Relaxed structures: Cr(110) on Ta-ended TaN(0001) (tungsten carbide structure)

The metal film is strained to fit the substrate, and the learned potential PET-MAD placed it. DFT then relaxed the substrate's upper half and the film's two nearest planes, with the rest of the film rigid.

The substrate's slab alone (30 N and 30 Ta atoms), relaxed in r2SCAN+rVV10:
60
Lattice="4.3948 -2.5373 0 7.3246 12.6865 0 0 0 26.1431" pbc="T T F"
N 2.931 -1.691 5.5
N 1.466 0.846 5.5
N 4.396 0.846 5.5
N 2.931 3.383 5.5
N 5.861 3.383 5.5
N 4.396 5.921 5.5
N 7.325 5.921 5.5
N 5.861 8.458 5.5
N 8.79 8.458 5.5
N 7.325 10.995 5.5
Ta 0 0 6.539
Ta 2.93 0 6.539
Ta 1.465 2.537 6.539
Ta 4.395 2.537 6.539
Ta 2.93 5.074 6.539
Ta 5.86 5.074 6.539
Ta 4.395 7.612 6.539
Ta 7.325 7.612 6.539
Ta 5.86 10.149 6.539
Ta 8.79 10.149 6.539
N 2.93 -1.692 8.089
N 1.465 0.846 8.089
N 4.395 0.846 8.089
N 2.93 3.383 8.089
N 5.86 3.383 8.089
N 4.395 5.92 8.089
N 7.325 5.92 8.089
N 5.86 8.458 8.089
N 8.789 8.458 8.089
N 7.325 10.995 8.089
Ta 0 -0.001 9.497
Ta 2.93 -0.001 9.497
Ta 1.465 2.537 9.497
Ta 4.394 2.537 9.497
Ta 2.93 5.074 9.497
Ta 5.859 5.074 9.497
Ta 4.394 7.611 9.497
Ta 7.324 7.611 9.497
Ta 5.859 10.149 9.497
Ta 8.789 10.149 9.497
N 2.93 -1.692 10.913
N 1.465 0.845 10.913
N 4.395 0.845 10.913
N 2.93 3.383 10.913
N 5.86 3.383 10.913
N 4.395 5.92 10.913
N 7.325 5.92 10.913
N 5.86 8.457 10.913
N 8.79 8.457 10.913
N 7.325 10.995 10.913
Ta 2.926 -0.003 12.369
Ta 5.857 -0.003 12.369
Ta 4.392 2.534 12.369
Ta 7.321 2.534 12.369
Ta 5.856 5.072 12.369
Ta 8.786 5.072 12.369
Ta 7.321 7.609 12.369
Ta 10.251 7.609 12.369
Ta 8.786 10.146 12.369
Ta 11.716 10.147 12.369

The strained film alone (48 Cr atoms), relaxed in r2SCAN+rVV10:
48
Lattice="4.3948 -2.5373 0 7.3246 12.6865 0 0 0 26.1431" pbc="T T F"
Cr 4.889 -1.479 14.677
Cr 2.691 -0.21 14.677
Cr 4.644 1.481 14.677
Cr 2.447 2.75 14.677
Cr 6.598 3.173 14.677
Cr 4.4 4.441 14.677
Cr 8.551 4.864 14.677
Cr 6.354 6.133 14.677
Cr 8.307 7.824 14.677
Cr 6.109 9.093 14.677
Cr 10.26 9.516 14.677
Cr 8.063 10.785 14.677
Cr 4.766 0.001 16.761
Cr 2.569 1.27 16.761
Cr 6.72 1.693 16.761
Cr 4.522 2.961 16.761
Cr 6.475 4.653 16.761
Cr 4.278 5.922 16.761
Cr 8.429 6.344 16.761
Cr 6.231 7.613 16.761
Cr 10.382 8.036 16.761
Cr 8.184 9.305 16.761
Cr 10.138 10.996 16.761
Cr 7.94 12.265 16.761
Cr 4.888 -1.479 18.848
Cr 2.691 -0.21 18.848
Cr 4.644 1.481 18.848
Cr 2.447 2.75 18.848
Cr 6.597 3.173 18.848
Cr 4.4 4.442 18.848
Cr 8.551 4.864 18.848
Cr 6.353 6.133 18.848
Cr 8.306 7.825 18.848
Cr 6.109 9.093 18.848
Cr 10.26 9.516 18.848
Cr 8.062 10.785 18.848
Cr 4.766 0.001 20.931
Cr 2.569 1.27 20.931
Cr 6.719 1.693 20.931
Cr 4.522 2.961 20.931
Cr 6.475 4.653 20.931
Cr 4.278 5.922 20.931
Cr 8.429 6.344 20.931
Cr 6.231 7.613 20.931
Cr 10.382 8.036 20.931
Cr 8.184 9.305 20.931
Cr 10.138 10.996 20.931
Cr 7.94 12.265 20.931
